Relaxed surfaces of GeZn2S4 (I-42m)

Miller indices refer to the conventional cell with roughly a = 5.5 Å, c = 10.0 Å. A slab's termination, or an adsorbate's site, needn't be the most stable one. Unless it was free, the lattice is the bulk crystal's, which may come from another functional.

A (101) slab (3 Ge, 12 S and 6 Zn atoms), relaxed in r2SCAN:
21
Lattice="5.4562 0 0 -2.7281 5.6897 0 0 0 26.9865" pbc="T T F"
S 4.013 2.645 6.896
Zn -0.252 1.101 7.995
S 1.398 4.772 8.047
Ge 2.793 3.122 8.621
S 1.495 1.435 9.362
Zn 0.034 5.229 9.897
S -1.393 3.491 10.426
S 4.091 0.064 11.757
Zn 2.752 3.957 12.296
S 1.422 2.133 12.893
Ge 2.753 0.457 13.493
S -1.306 4.472 14.093
Zn 0.023 2.647 14.69
S 4.091 0.851 15.23
S 1.335 3.113 16.56
Zn 2.762 1.375 17.09
S -1.234 5.169 17.625
Ge 0.065 3.482 18.365
S 4.126 1.833 18.94
Zn 2.476 5.503 18.991
S 1.285 3.959 20.09

A (100) slab (4 Ge, 16 S and 8 Zn atoms), relaxed in r2SCAN:
28
Lattice="5.4562 0 0 0 9.9861 0 0 0 24.792" pbc="T T F"
S 4.203 1.299 6.908
S 1.253 8.687 6.908
Ge 0 0 8.105
Zn 3.019 2.063 8.627
Zn 2.437 7.923 8.627
S 1.257 1.136 9.643
S 4.199 8.85 9.643
S 4.063 3.84 9.678
S 1.393 6.146 9.678
Zn 0.018 2.527 11.02
Ge 2.728 4.993 11.047
Zn 5.438 7.46 11.02
S 4.132 1.191 12.418
S 1.404 3.802 12.374
S 4.052 6.184 12.374
S 1.324 8.795 12.418
Ge 0 0 13.745
Zn 2.747 2.467 13.772
Zn 2.71 7.52 13.772
S 1.335 1.153 15.114
S 3.985 3.857 15.149
S 1.471 6.129 15.149
S 4.122 8.833 15.114
Zn 0.291 2.93 16.165
Zn 5.165 7.056 16.165
Ge 2.728 4.993 16.687
S 1.475 3.694 17.884
S 3.981 6.292 17.884

A (211) slab (5 Ge, 20 S and 10 Zn atoms), relaxed in r2SCAN with the first 12 atoms held:
35
Lattice="6.31 0 0 -0.7671 9.9382 0 0 0 25.4992" pbc="T T F"
S 2.524 5.558 10.766
Ge 3.951 1.316 11.118
S 1.866 2.028 11.418
Zn 2.388 7.692 11.711
S 0.165 8.338 12.03
S 5.764 4.904 12.63
Zn 0.796 0.567 12.896
S 4.883 1.247 13.136
Ge 5.543 6.943 13.489
S 3.458 7.655 13.788
Zn 4.747 3.38 14.081
S 2.524 4.027 14.4
S 2.773 7.194 7.481
S 1.81 3.62 7.782
S 0.569 0.083 7.992
Zn 1.631 8.909 8.361
Ge 1.704 5.576 8.689
Zn 4.877 8.205 8.663
S 5.807 6.115 8.834
Zn 0.821 2.115 9.237
S 4.88 2.69 9.664
S 3.198 9.213 10.16
Zn 4.738 4.881 10.511
S 1.817 0.609 14.998
Zn 2.423 6.153 15.283
S 0.197 6.883 15.494
Ge 1.593 2.645 15.911
S 5.789 3.362 16.167
Zn 0.184 8.984 16.481
Zn 4.415 1.853 17.18
S 3.488 6.171 17.357
S 4.486 9.712 17.443
Ge 2.989 8.16 17.794
S 2.463 2.621 17.897
S 1.177 8.833 18.598

A (101) slab (5 Ge, 20 S and 10 Zn atoms), relaxed in r2SCAN with the first 13 atoms held:
35
Lattice="5.4562 0 0 -2.7281 5.6897 0 0 0 36.5627" pbc="T T F"
S -1.334 4.474 14.099
Zn 0 2.648 14.69
S 4.062 0.851 15.228
S 1.334 3.137 16.546
Zn 2.728 1.34 17.084
S -1.334 5.204 17.675
Ge 0 3.531 18.281
S 4.122 1.858 18.887
Zn 0 0.032 19.478
S 1.334 3.925 20.016
S 1.334 0.521 21.334
Zn 0 4.414 21.872
S 4.122 2.588 22.464
S 3.989 2.65 6.897
Zn -0.281 1.103 7.993
S 1.371 4.772 8.047
Ge 2.766 3.123 8.621
S 1.467 1.435 9.359
Zn 0.006 5.23 9.897
S -1.42 3.491 10.427
S 4.064 0.062 11.755
Zn 2.726 3.957 12.299
S 1.394 2.131 12.891
Ge 2.728 0.457 13.492
Ge 0 0.915 23.071
S 1.394 4.931 23.672
Zn 2.726 3.105 24.264
S 1.336 1.31 24.808
S -1.42 3.571 26.136
Zn 0.006 1.832 26.666
S 1.467 5.627 27.203
Ge 2.766 3.939 27.941
S 1.371 2.29 28.516
Zn 2.447 0.269 28.57
S -1.467 4.411 29.665
